Relaxed point defects in Se6Y4Na3S2Ag (P3m1)

Each is one defect in a periodic cell, named by the atoms that it adds and removes. Nearby atoms may have rearranged, and its site needn't be the most stable one. Unless it was free, the lattice is the bulk crystal's, which may come from another functional.

Ag in place of one Y atom (Ag8Na21S14Se42Y27, charge -2), relaxed in r2SCAN:
112
Lattice="2.0521 10.6632 0 10.2606 3.5544 0 4.1043 0 -27.4953" pbc="T T T"
Se 4.1 0.005 -27.393
Se 6.151 3.557 -27.392
Se 10.257 3.56 -27.394
Se 8.203 7.115 -27.39
Se 12.307 7.114 -27.392
Se 10.255 10.669 -27.39
Se 14.36 10.667 -27.392
Y 6.152 1.188 -25.84
Y 8.205 4.743 -25.841
Y 12.31 4.742 -25.842
Y 6.154 8.297 -25.841
Y 10.257 8.296 -25.84
Y 14.362 8.296 -25.84
Y 12.311 11.852 -25.839
Se 4.1 2.37 -24.216
Se 8.203 2.37 -24.216
Se 6.154 5.926 -24.214
Se 10.26 5.924 -24.214
Se 8.208 9.481 -24.214
Se 12.311 9.479 -24.214
Se 14.366 13.035 -24.215
Na 10.256 3.555 -22.352
Na 8.204 7.11 -22.354
Na 12.31 7.112 -22.35
Na 6.157 10.666 -22.35
Na 14.362 10.668 -22.35
Na 6.152 3.549 -22.35
Na 10.261 10.667 -22.349
Se 6.153 1.184 -20.494
Se 4.102 4.74 -20.502
Se 8.206 4.742 -20.509
Se 12.312 4.738 -20.498
Se 6.151 8.302 -20.496
Se 10.255 8.297 -20.503
Se 12.314 11.855 -20.502
Y 4.104 2.373 -18.856
Y 8.207 2.373 -18.862
Y 6.158 5.925 -18.864
Y 10.259 5.921 -18.86
Y 8.208 9.476 -18.855
Y 12.311 9.481 -18.873
Y 14.359 13.034 -18.853
S 4.103 7.107 -17.452
S 6.161 3.559 -17.44
S 10.254 3.555 -17.441
S 8.209 7.104 -17.442
S 12.313 7.116 -17.449
S 6.156 10.663 -17.436
S 10.264 10.662 -17.449
Na 8.208 4.745 -15.594
Na 4.098 4.787 -15.597
Na 10.296 8.276 -15.592
Na 12.28 11.818 -15.6
Na 12.402 4.687 -15.504
Na 6.166 8.387 -15.505
Na 8.122 11.803 -15.501
S 4.108 2.517 -13.963
S 3.992 9.406 -13.96
S 8.187 2.368 -13.888
S 6.168 5.942 -13.887
S 10.268 5.909 -13.889
S 8.327 9.415 -13.949
S 12.305 9.476 -13.855
Y 10.324 3.547 -12.452
Y 12.356 7.053 -12.45
Y 4.126 7.17 -12.454
Y 6.118 3.505 -12.442
Y 8.179 7.164 -12.44
Ag 6.211 10.625 -12.398
Y 10.199 10.653 -12.439
Se 1.994 1.21 -10.777
Se 4.095 4.731 -10.791
Se 8.214 4.739 -10.83
Se 6.159 8.204 -10.751
Se 10.261 8.3 -10.792
Se 12.318 11.84 -10.795
Se 8.268 11.891 -10.759
Na 4.088 2.305 -9.156
Na 4.156 9.506 -9.166
Na 8.156 9.515 -9.159
Na 8.233 2.39 -9.095
Na 6.164 5.881 -9.087
Na 10.24 5.925 -9.104
Na 12.311 9.476 -9.092
Se 2.055 3.555 -7.037
Se 6.159 3.553 -7.033
Se 10.261 3.554 -7.034
Se 4.1 7.105 -7.038
Se 8.212 7.105 -7.036
Se 6.157 10.659 -7.039
Se 10.265 10.659 -7.036
Y 2.055 1.183 -5.484
Y 4.108 4.737 -5.48
Y 8.211 4.737 -5.476
Y 6.158 8.288 -5.488
Y 10.264 8.29 -5.48
Y 8.212 11.844 -5.487
Y 12.316 11.845 -5.481
Se 4.11 2.363 -3.829
Se 2.059 5.919 -3.824
Se 6.16 5.922 -3.825
Se 10.267 5.918 -3.822
Se 4.112 9.473 -3.829
Se 8.212 9.476 -3.829
Se 10.265 13.026 -3.826
Ag 6.16 3.548 -2.436
Ag 10.271 3.538 -2.436
Ag 2.062 3.551 -2.434
Ag 4.108 7.103 -2.432
Ag 8.211 7.106 -2.434
Ag 6.159 10.655 -2.432
Ag 10.27 10.655 -2.435

Ag in place of one Y atom (Ag8Na21S14Se42Y27, charge -1, atomic moments summing to 0.7 μB), relaxed in r2SCAN:
112
Lattice="2.0521 10.6632 0 10.2606 3.5544 0 4.1043 0 -27.4953" pbc="T T T"
Se 4.1 0.007 -27.396
Se 6.151 3.559 -27.397
Se 10.256 3.561 -27.398
Se 8.203 7.115 -27.397
Se 12.307 7.115 -27.396
Se 10.256 10.67 -27.397
Se 14.36 10.669 -27.396
Y 6.153 1.189 -25.848
Y 8.206 4.743 -25.849
Y 12.31 4.743 -25.849
Y 6.155 8.299 -25.85
Y 10.256 8.299 -25.85
Y 14.362 8.298 -25.848
Y 12.31 11.853 -25.849
Se 4.102 2.373 -24.215
Se 8.208 2.372 -24.217
Se 6.158 5.927 -24.217
Se 10.259 5.929 -24.216
Se 8.206 9.481 -24.215
Se 12.309 9.48 -24.216
Se 14.365 13.035 -24.218
Na 6.162 3.557 -22.373
Na 10.264 3.564 -22.373
Na 8.206 7.112 -22.371
Na 12.307 7.115 -22.372
Na 6.152 10.671 -22.375
Na 10.257 10.67 -22.374
Na 14.368 10.668 -22.378
Se 6.156 1.198 -20.488
Se 8.213 4.747 -20.489
Se 12.315 4.747 -20.487
Se 4.107 4.752 -20.491
Se 6.155 8.307 -20.49
Se 10.261 8.304 -20.493
Se 12.315 11.861 -20.494
Y 4.107 2.385 -18.868
Y 8.213 2.375 -18.868
Y 6.159 5.936 -18.874
Y 10.268 5.933 -18.868
Y 8.213 9.488 -18.874
Y 12.313 9.491 -18.88
Y 14.365 13.042 -18.874
S 6.169 3.569 -17.436
S 10.272 3.559 -17.419
S 4.106 7.126 -17.428
S 8.21 7.117 -17.431
S 12.313 7.128 -17.435
S 6.159 10.668 -17.432
S 10.264 10.669 -17.429
Na 4.109 4.805 -15.657
Na 12.404 4.746 -15.577
Na 8.219 4.757 -15.647
Na 10.261 8.303 -15.642
Na 6.181 8.362 -15.581
Na 8.133 11.829 -15.578
Na 12.321 11.855 -15.642
S 4.107 2.57 -14.003
S 8.215 2.37 -13.887
S 10.253 5.923 -13.869
S 6.175 5.959 -13.87
S 8.246 9.444 -13.884
S 12.317 9.519 -13.866
S 4.162 9.505 -13.818
Y 6.101 3.536 -12.502
Y 12.366 7.096 -12.491
Y 10.222 10.642 -12.464
Y 10.291 3.559 -12.439
Y 4.149 7.147 -12.392
Y 8.188 7.143 -12.402
Ag 6.108 10.56 -12.345
Se 8.083 11.782 -10.893
Se 2.073 1.178 -10.825
Se 4.101 4.716 -10.798
Se 8.207 4.686 -10.805
Se 10.288 8.285 -10.794
Se 12.284 11.845 -10.788
Se 6.163 8.153 -10.685
Na 4.082 2.341 -9.062
Na 4.134 9.477 -9.076
Na 8.175 9.456 -9.068
Na 6.163 5.839 -9.011
Na 10.246 5.909 -9.042
Na 12.324 9.471 -9.043
Na 10.241 13.009 -9.036
Se 2.053 3.545 -7.05
Se 10.26 3.547 -7.054
Se 10.254 10.654 -7.054
Se 6.157 3.534 -7.046
Se 4.102 7.095 -7.046
Se 8.211 7.095 -7.043
Se 6.157 10.656 -7.047
Y 2.052 1.174 -5.47
Y 4.104 4.729 -5.471
Y 8.213 4.729 -5.468
Y 6.156 8.283 -5.475
Y 10.261 8.282 -5.472
Y 8.208 11.834 -5.464
Y 12.314 11.84 -5.477
Se 4.106 2.36 -3.831
Se 2.055 5.916 -3.835
Se 6.159 5.911 -3.835
Se 10.264 5.914 -3.829
Se 4.108 9.465 -3.833
Se 8.213 9.465 -3.83
Se 10.266 13.022 -3.832
Ag 2.058 3.55 -2.435
Ag 6.162 3.54 -2.437
Ag 10.271 3.537 -2.435
Ag 4.109 7.093 -2.435
Ag 8.207 7.093 -2.434
Ag 6.159 10.652 -2.436
Ag 10.268 10.652 -2.435

Y in place of one S atom (Ag7Na21S13Se42Y29, charge +1, atomic moments summing to 1.2 μB), relaxed in r2SCAN:
112
Lattice="2.0521 10.6632 0 10.2606 3.5544 0 4.1043 0 -27.4953" pbc="T T T"
Se 4.107 0.012 -27.423
Se 6.158 3.568 -27.416
Se 10.259 3.562 -27.419
Se 8.215 7.117 -27.419
Se 12.316 7.123 -27.42
Se 10.265 10.67 -27.418
Se 14.365 10.672 -27.418
Y 6.162 1.194 -25.889
Y 8.213 4.747 -25.884
Y 12.316 4.749 -25.892
Y 6.162 8.302 -25.892
Y 10.267 8.302 -25.884
Y 14.368 8.302 -25.884
Y 12.318 11.854 -25.887
Se 4.109 2.37 -24.241
Se 8.219 2.372 -24.239
Se 6.162 5.933 -24.239
Se 10.267 5.931 -24.24
Se 8.21 9.489 -24.241
Se 12.32 9.486 -24.234
Se 14.375 13.042 -24.244
Na 6.165 3.543 -22.504
Na 10.286 3.562 -22.497
Na 8.208 7.141 -22.495
Na 12.32 7.101 -22.489
Na 6.158 10.664 -22.461
Na 10.254 10.67 -22.485
Na 14.39 10.696 -22.489
Se 4.129 4.734 -20.574
Se 8.222 4.759 -20.608
Se 6.118 1.159 -20.47
Se 12.363 4.703 -20.455
Se 10.251 8.305 -20.541
Se 12.36 11.873 -20.548
Se 6.171 8.392 -20.417
Y 8.231 2.388 -19.04
Y 6.181 5.935 -19.021
Y 10.261 5.924 -19.005
Y 12.332 9.485 -18.995
Y 4.11 2.443 -18.93
Y 8.292 9.479 -18.861
Y 14.325 13.014 -18.836
S 6.189 3.613 -17.484
S 10.165 3.555 -17.464
S 4.104 7.019 -17.471
S 8.253 7.073 -17.453
S 12.289 7.139 -17.469
S 10.386 10.698 -17.489
Na 6.86 1.568 -15.87
Na 11.64 5.078 -15.816
Na 6.147 7.55 -15.812
Na 4.038 4.666 -15.716
Na 8.189 4.747 -15.688
Na 10.235 8.386 -15.718
Na 12.445 11.832 -15.711
Y 6.191 10.685 -15.5
S 4.075 2.272 -13.934
S 4.183 9.516 -13.917
S 8.103 9.494 -13.923
S 12.309 9.479 -13.872
S 8.266 2.402 -13.81
S 6.136 5.841 -13.809
S 10.183 5.959 -13.811
Y 6.163 3.514 -12.369
Y 10.277 3.58 -12.367
Y 4.09 7.093 -12.403
Y 8.154 7.117 -12.367
Y 12.278 7.11 -12.415
Y 10.271 10.66 -12.416
Y 6.132 10.644 -12.22
Se 4.081 4.707 -10.81
Se 8.193 4.726 -10.767
Se 10.234 8.305 -10.8
Se 12.318 11.843 -10.801
Se 2.012 1.224 -10.723
Se 6.114 8.237 -10.717
Se 8.24 11.837 -10.748
Na 4.094 2.378 -8.898
Na 6.141 5.892 -8.902
Na 10.229 5.939 -8.901
Na 4.078 9.477 -8.891
Na 8.197 9.462 -8.897
Na 12.313 9.474 -8.929
Na 10.272 13.029 -8.902
Se 6.148 10.661 -7.053
Se 10.257 10.66 -7.052
Se 2.043 3.557 -7.05
Se 6.153 3.552 -7.047
Se 10.252 3.554 -7.044
Se 4.096 7.105 -7.05
Se 8.202 7.104 -7.044
Y 2.047 1.185 -5.441
Y 4.099 4.736 -5.438
Y 8.204 4.736 -5.431
Y 6.152 8.29 -5.441
Y 10.255 8.292 -5.436
Y 8.203 11.842 -5.442
Y 12.307 11.845 -5.439
Se 4.101 2.364 -3.826
Se 2.05 5.921 -3.824
Se 6.151 5.92 -3.823
Se 10.261 5.922 -3.82
Se 4.104 9.476 -3.83
Se 8.204 9.474 -3.824
Se 10.255 13.025 -3.824
Ag 10.261 3.536 -2.451
Ag 6.154 3.545 -2.446
Ag 2.059 3.553 -2.443
Ag 4.1 7.106 -2.446
Ag 8.201 7.1 -2.446
Ag 6.153 10.658 -2.443
Ag 10.262 10.651 -2.444

Y in place of one S atom (Ag7Na21S13Se42Y29, charge +3), loosely relaxed in r2SCAN:
112
Lattice="2.0521 10.6632 0 10.2606 3.5544 0 4.1043 0 -27.4953" pbc="T T T"
Se 6.122 3.562 -27.425
Se 10.236 3.57 -27.431
Se 14.332 3.572 -27.425
Se 8.178 7.121 -27.434
Se 12.289 7.119 -27.423
Se 10.225 10.675 -27.429
Se 14.338 10.668 -27.428
Y 6.127 1.193 -25.908
Y 8.181 4.749 -25.923
Y 12.284 4.752 -25.909
Y 6.13 8.305 -25.921
Y 10.234 8.302 -25.922
Y 14.339 8.302 -25.909
Y 12.285 11.858 -25.928
Se 8.185 2.373 -24.254
Se 6.136 5.937 -24.25
Se 12.289 9.493 -24.256
Se 14.33 13.039 -24.254
Se 4.077 2.378 -24.23
Se 10.223 5.932 -24.249
Se 8.186 9.477 -24.248
Na 6.156 3.578 -22.619
Na 10.207 3.563 -22.606
Na 8.178 7.117 -22.575
Na 12.25 7.141 -22.624
Na 6.121 10.635 -22.622
Na 10.247 10.657 -22.61
Na 14.347 10.685 -22.609
Se 4.1 4.828 -20.556
Se 12.185 4.754 -20.562
Se 6.147 1.125 -20.545
Se 8.104 4.731 -20.452
Se 10.256 8.267 -20.466
Se 6.129 8.373 -20.46
Se 12.267 11.865 -20.534
Y 4.052 2.389 -19.313
Y 8.168 2.32 -18.966
Y 12.31 9.525 -18.971
Y 14.271 13.071 -18.972
Y 10.14 5.899 -18.927
Y 6.117 6.036 -18.928
Y 8.247 9.442 -18.918
S 10.116 3.52 -17.478
S 4.069 7.23 -17.477
S 10.302 10.609 -17.462
S 12.408 7.038 -17.354
S 8.169 7.119 -17.386
S 5.949 3.485 -17.313
S 6.105 10.854 -17.324
Y 4.036 2.388 -15.954
Na 8.131 4.776 -15.585
Na 10.278 8.208 -15.585
Na 6.245 8.369 -15.575
Na 12.297 11.82 -15.618
Na 11.601 4.252 -15.479
Na 4.166 5.574 -15.478
Na 8.885 11.498 -15.455
S 8.295 2.388 -13.784
S 6.206 5.944 -13.774
S 10.277 5.895 -13.786
S 4.131 9.416 -13.778
S 8.26 9.447 -13.789
S 12.326 9.49 -13.793
Y 6.253 3.573 -12.314
Y 8.255 7.1 -12.299
Y 12.298 7.126 -12.322
Y 6.198 10.582 -12.31
Y 10.299 10.668 -12.267
Y 10.316 3.529 -12.241
Y 4.125 7.087 -12.244
Se 2.137 1.199 -10.767
Se 4.146 4.671 -10.767
Se 8.209 11.861 -10.76
Se 8.243 4.727 -10.703
Se 6.2 8.279 -10.699
Se 10.304 8.281 -10.704
Se 12.346 11.829 -10.665
Na 4.142 2.36 -8.805
Na 6.187 5.898 -8.78
Na 10.305 5.916 -8.781
Na 4.139 9.479 -8.778
Na 8.229 9.479 -8.78
Na 12.359 9.456 -8.778
Na 10.275 13.02 -8.778
Se 2.081 3.545 -7.013
Se 6.178 3.542 -7.012
Se 10.285 3.548 -7.017
Se 4.132 7.1 -7.016
Se 8.234 7.101 -7.017
Se 6.179 10.66 -7.011
Se 10.284 10.653 -7.017
Y 2.073 1.176 -5.395
Y 4.131 4.732 -5.393
Y 8.234 4.732 -5.399
Y 6.183 8.283 -5.4
Y 10.284 8.282 -5.399
Y 8.235 11.835 -5.393
Y 12.337 11.838 -5.403
Se 4.13 2.357 -3.798
Se 2.074 5.915 -3.804
Se 6.187 5.916 -3.8
Se 10.287 5.913 -3.8
Se 4.131 9.465 -3.806
Se 8.236 9.465 -3.799
Se 10.29 13.024 -3.803
Ag 2.087 3.546 -2.452
Ag 6.192 3.539 -2.458
Ag 10.302 3.534 -2.451
Ag 4.135 7.09 -2.462
Ag 6.189 10.644 -2.455
Ag 10.295 10.657 -2.454
Ag 8.246 7.094 -2.449

Y in place of one S atom (Ag7Na21S13Se42Y29, charge +5), loosely relaxed in r2SCAN:
112
Lattice="2.0521 10.6632 0 10.2606 3.5544 0 4.1043 0 -27.4953" pbc="T T T"
Y 8.184 4.65 -26.104
Y 6.124 8.219 -26.073
Y 10.211 8.198 -26.076
Y 14.34 8.207 -26.081
Y 12.271 11.755 -26.102
Y 6.11 1.097 -26.045
Y 12.279 4.672 -26.029
Se 8.165 2.257 -24.407
Se 6.167 5.849 -24.408
Se 10.202 5.829 -24.373
Se 12.253 9.362 -24.429
Se 14.313 12.946 -24.366
Se 4.092 2.322 -24.311
Se 8.145 9.377 -24.335
Na 14.302 10.526 -23.061
Na 6.236 3.538 -22.854
Na 10.23 10.51 -22.866
Na 10.114 3.424 -22.837
Na 12.237 7.017 -22.802
Na 6.087 10.609 -22.791
Na 8.204 6.997 -22.746
Se 12.044 4.292 -20.893
Se 10.467 8.075 -20.581
Se 4.239 5.825 -20.501
Se 11.46 11.556 -20.487
Se 7.839 4.649 -20.223
Se 5.858 1.204 -19.861
Se 6.306 8.813 -19.729
Y 13.845 12.202 -19.536
Y 4.926 3.583 -19.16
Y 10.266 5.702 -19.107
Y 8.821 9.374 -18.86
Y 3.237 0.644 -18.704
Y 12.32 9.298 -18.675
Y 8.289 2.392 -18.428
Y 6.438 6.357 -18.374
S 12.822 6.68 -17.887
S 10.853 3.372 -17.648
S 4.03 7.052 -17.259
S 8.712 7.143 -17.313
S 10.399 10.62 -17.13
S 6.383 3.848 -17.034
Na 4.188 4.784 -15.302
Na 12.449 11.816 -15.342
Na 12.173 4.809 -15.19
Na 8.257 4.874 -15.206
Na 6.091 8.262 -15.159
Na 10.225 8.384 -15.223
Na 8.344 11.976 -15.225
S 4.105 2.387 -13.798
S 8.279 2.43 -13.757
S 8.18 9.537 -13.772
S 6.173 5.97 -13.715
S 10.265 5.994 -13.711
S 4.117 9.538 -13.748
S 12.341 9.495 -13.741
Y 10.284 10.704 -12.254
Y 6.178 3.584 -12.242
Y 10.275 3.595 -12.208
Y 4.109 7.138 -12.215
Y 8.21 7.161 -12.2
Y 12.333 7.151 -12.227
Y 6.162 10.711 -12.234
Se 2.069 1.225 -10.661
Se 4.128 4.76 -10.671
Se 8.212 4.772 -10.663
Se 6.157 8.34 -10.659
Se 10.273 8.345 -10.674
Se 8.23 11.881 -10.689
Se 12.317 11.877 -10.667
Na 4.108 2.383 -8.821
Na 6.156 5.944 -8.82
Na 10.257 5.945 -8.825
Na 4.102 9.496 -8.823
Na 8.204 9.507 -8.826
Na 12.318 9.492 -8.821
Na 10.26 13.042 -8.823
Se 2.044 3.558 -7.043
Se 6.148 3.556 -7.042
Se 10.253 3.559 -7.047
Se 4.096 7.112 -7.043
Se 8.199 7.115 -7.046
Se 6.149 10.667 -7.041
Se 10.251 10.665 -7.042
Y 2.042 1.187 -5.464
Y 4.096 4.74 -5.463
Y 8.198 4.741 -5.467
Y 6.146 8.295 -5.461
Y 10.249 8.293 -5.463
Y 8.199 11.847 -5.457
Y 12.301 11.849 -5.466
Se 4.095 2.368 -3.844
Se 2.043 5.919 -3.85
Se 6.151 5.92 -3.846
Se 10.251 5.915 -3.846
Se 4.093 9.479 -3.847
Se 8.201 9.47 -3.841
Se 10.257 13.033 -3.846
Ag 2.019 3.567 -2.592
Ag 6.132 3.56 -2.591
Ag 10.239 3.557 -2.571
Ag 4.077 7.118 -2.604
Ag 8.188 7.111 -2.579
Ag 6.135 10.671 -2.59
Ag 10.238 10.675 -2.597
Se 2.015 3.451 -0.061
Se 6.154 3.478 -0.057
Se 4.059 7.031 -0.073
Se 6.092 10.575 -0.056
Se 10.234 10.579 -0.064
Se 8.172 7.017 -0.046
Se 12.264 14.154 -0.035

Y in place of one S atom (Ag7Na21S13Se42Y29, charge +2, atomic moments summing to 0.5 μB), loosely relaxed in r2SCAN:
112
Lattice="2.0521 10.6632 0 10.2606 3.5544 0 4.1043 0 -27.4953" pbc="T T T"
Se 6.123 3.568 -27.416
Se 10.232 3.569 -27.417
Se 14.332 3.57 -27.412
Se 8.178 7.124 -27.417
Se 12.283 7.121 -27.411
Se 10.227 10.677 -27.415
Se 14.336 10.674 -27.414
Y 6.127 1.197 -25.891
Y 8.18 4.752 -25.897
Y 12.283 4.752 -25.887
Y 6.13 8.307 -25.893
Y 10.232 8.305 -25.894
Y 14.339 8.304 -25.89
Y 12.285 11.86 -25.897
Se 4.078 2.38 -24.223
Se 8.182 2.376 -24.238
Se 6.134 5.938 -24.233
Se 10.226 5.934 -24.232
Se 8.187 9.486 -24.231
Se 12.291 9.49 -24.238
Se 14.335 13.044 -24.235
Na 12.268 7.135 -22.553
Na 6.127 10.657 -22.553
Na 6.151 3.573 -22.548
Na 10.207 3.563 -22.541
Na 8.178 7.128 -22.515
Na 10.255 10.658 -22.536
Na 14.349 10.688 -22.54
Se 12.214 4.763 -20.556
Se 6.169 1.148 -20.544
Se 4.115 4.792 -20.534
Se 10.262 8.279 -20.455
Se 6.141 8.351 -20.461
Se 12.292 11.862 -20.515
Se 8.139 4.736 -20.449
Y 4.068 2.35 -19.19
Y 12.336 9.504 -18.952
Y 14.312 13.087 -18.95
Y 8.19 2.326 -18.945
Y 10.181 5.911 -18.903
Y 6.127 6 -18.909
Y 8.226 9.472 -18.898
S 10.151 3.524 -17.462
S 4.09 7.234 -17.477
S 10.323 10.606 -17.462
S 8.186 7.117 -17.395
S 6.005 3.493 -17.304
S 12.437 7.046 -17.316
S 6.138 10.843 -17.348
Y 4.107 2.466 -15.759
Na 8.129 4.767 -15.607
Na 10.296 8.196 -15.604
Na 6.233 8.413 -15.617
Na 12.29 11.832 -15.643
Na 11.708 4.296 -15.497
Na 4.141 5.578 -15.481
Na 8.821 11.448 -15.49
S 8.252 2.363 -13.812
S 10.252 5.878 -13.799
S 6.189 5.983 -13.794
S 4.07 9.38 -13.806
S 8.287 9.407 -13.801
S 12.304 9.494 -13.797
Y 6.211 3.591 -12.383
Y 12.275 7.126 -12.352
Y 6.174 10.587 -12.439
Y 10.277 3.522 -12.286
Y 4.117 7.096 -12.26
Y 8.231 7.09 -12.317
Y 10.277 10.656 -12.286
Se 2.126 1.179 -10.822
Se 4.119 4.67 -10.777
Se 8.162 11.865 -10.825
Se 8.22 4.714 -10.721
Se 6.182 8.299 -10.732
Se 10.286 8.279 -10.707
Se 12.323 11.829 -10.673
Na 4.12 2.346 -8.868
Na 10.299 5.904 -8.853
Na 8.222 9.487 -8.857
Na 6.168 5.905 -8.847
Na 12.349 9.448 -8.831
Na 4.143 9.484 -8.849
Na 10.256 13.02 -8.85
Se 2.078 3.54 -7.021
Se 6.174 3.541 -7.024
Se 10.284 3.546 -7.028
Se 4.129 7.099 -7.024
Se 8.23 7.101 -7.03
Se 6.178 10.657 -7.02
Se 10.278 10.653 -7.025
Y 2.074 1.173 -5.41
Y 4.128 4.727 -5.41
Y 8.232 4.731 -5.418
Y 6.182 8.282 -5.413
Y 10.282 8.28 -5.415
Y 8.23 11.837 -5.41
Y 12.335 11.838 -5.421
Se 4.129 2.355 -3.801
Se 2.076 5.916 -3.809
Se 6.183 5.911 -3.805
Se 10.287 5.912 -3.803
Se 4.128 9.464 -3.808
Se 8.236 9.463 -3.803
Se 10.288 13.023 -3.81
Ag 2.095 3.548 -2.445
Ag 6.194 3.533 -2.446
Ag 10.298 3.533 -2.44
Ag 4.142 7.089 -2.445
Ag 8.244 7.083 -2.437
Ag 6.192 10.636 -2.443
Ag 10.3 10.658 -2.442

Y in place of one S atom (Ag7Na21S13Se42Y29, charge +4, atomic moments summing to 0.7 μB), relaxed in r2SCAN:
112
Lattice="2.0521 10.6632 0 10.2606 3.5544 0 4.1043 0 -27.4953" pbc="T T T"
Y 8.167 4.638 -26.086
Y 6.108 8.206 -26.056
Y 10.197 8.183 -26.063
Y 14.325 8.19 -26.067
Y 12.258 11.743 -26.085
Y 6.099 1.085 -26.028
Y 12.264 4.654 -26.013
Se 8.161 2.248 -24.383
Se 6.144 5.838 -24.385
Se 10.189 5.814 -24.356
Se 12.247 9.354 -24.406
Se 4.079 2.31 -24.297
Se 8.141 9.363 -24.32
Se 14.3 12.933 -24.342
Na 14.285 10.526 -23.019
Na 10.11 3.419 -22.817
Na 6.226 3.529 -22.84
Na 12.226 7.006 -22.797
Na 10.217 10.508 -22.847
Na 6.088 10.593 -22.786
Na 8.187 6.986 -22.738
Se 12.054 4.347 -20.886
Se 10.484 8.095 -20.564
Se 4.24 5.768 -20.48
Se 11.556 11.58 -20.517
Se 7.901 4.671 -20.246
Se 5.909 1.174 -19.923
Se 6.324 8.79 -19.827
Y 13.885 12.275 -19.464
Y 4.855 3.489 -19.153
Y 10.297 5.723 -19.072
Y 8.81 9.364 -18.869
Y 3.288 0.661 -18.719
Y 12.329 9.325 -18.675
Y 8.27 2.391 -18.505
Y 6.415 6.326 -18.448
S 12.767 6.712 -17.819
S 10.766 3.396 -17.618
S 8.65 7.144 -17.308
S 4.055 7.081 -17.242
S 6.364 3.828 -17.068
S 10.386 10.64 -17.145
Na 12.443 11.845 -15.369
Na 4.175 4.776 -15.338
Na 8.271 4.871 -15.258
Na 10.234 8.379 -15.268
Na 8.358 11.986 -15.254
Na 12.163 4.827 -15.236
Na 6.095 8.247 -15.193
S 4.108 2.389 -13.802
S 8.282 2.437 -13.759
S 4.123 9.542 -13.757
S 8.187 9.539 -13.787
S 12.341 9.504 -13.759
S 6.173 5.962 -13.726
S 10.261 5.997 -13.719
Y 6.182 3.586 -12.255
Y 6.166 10.713 -12.251
Y 10.289 10.706 -12.265
Y 10.282 3.599 -12.219
Y 4.111 7.139 -12.23
Y 8.208 7.164 -12.216
Y 12.334 7.157 -12.242
Se 2.073 1.231 -10.67
Se 4.133 4.764 -10.68
Se 8.216 4.778 -10.673
Se 6.16 8.342 -10.671
Se 10.274 8.344 -10.682
Se 8.233 11.886 -10.698
Se 12.324 11.878 -10.676
Na 4.113 2.39 -8.815
Na 8.205 2.389 -8.816
Na 6.152 5.949 -8.814
Na 10.266 5.945 -8.813
Na 4.106 9.499 -8.818
Na 8.212 9.509 -8.82
Na 12.312 9.49 -8.814
Se 2.047 3.563 -7.05
Se 6.148 3.56 -7.05
Se 10.255 3.563 -7.053
Se 4.097 7.118 -7.05
Se 8.201 7.121 -7.052
Se 6.153 10.673 -7.048
Se 10.252 10.673 -7.049
Y 2.047 1.19 -5.459
Y 4.098 4.744 -5.455
Y 8.201 4.745 -5.461
Y 6.148 8.299 -5.457
Y 10.253 8.297 -5.459
Y 12.304 11.855 -5.459
Y 8.201 11.853 -5.449
Se 2.043 5.929 -3.853
Se 4.097 9.486 -3.85
Se 4.096 2.373 -3.843
Se 6.154 5.928 -3.848
Se 10.256 5.922 -3.849
Se 8.202 9.475 -3.844
Se 10.258 13.039 -3.845
Ag 2.041 3.577 -2.572
Ag 6.153 3.563 -2.571
Ag 10.264 3.56 -2.55
Ag 4.1 7.119 -2.586
Ag 8.216 7.108 -2.563
Ag 6.162 10.67 -2.571
Ag 10.258 10.673 -2.575
Se 4.039 7.015 -0.056
Se 2 3.437 -0.042
Se 6.138 3.465 -0.038
Se 8.158 6.999 -0.03
Se 6.08 10.562 -0.038
Se 10.218 10.562 -0.042
Se 12.25 14.139 -0.017
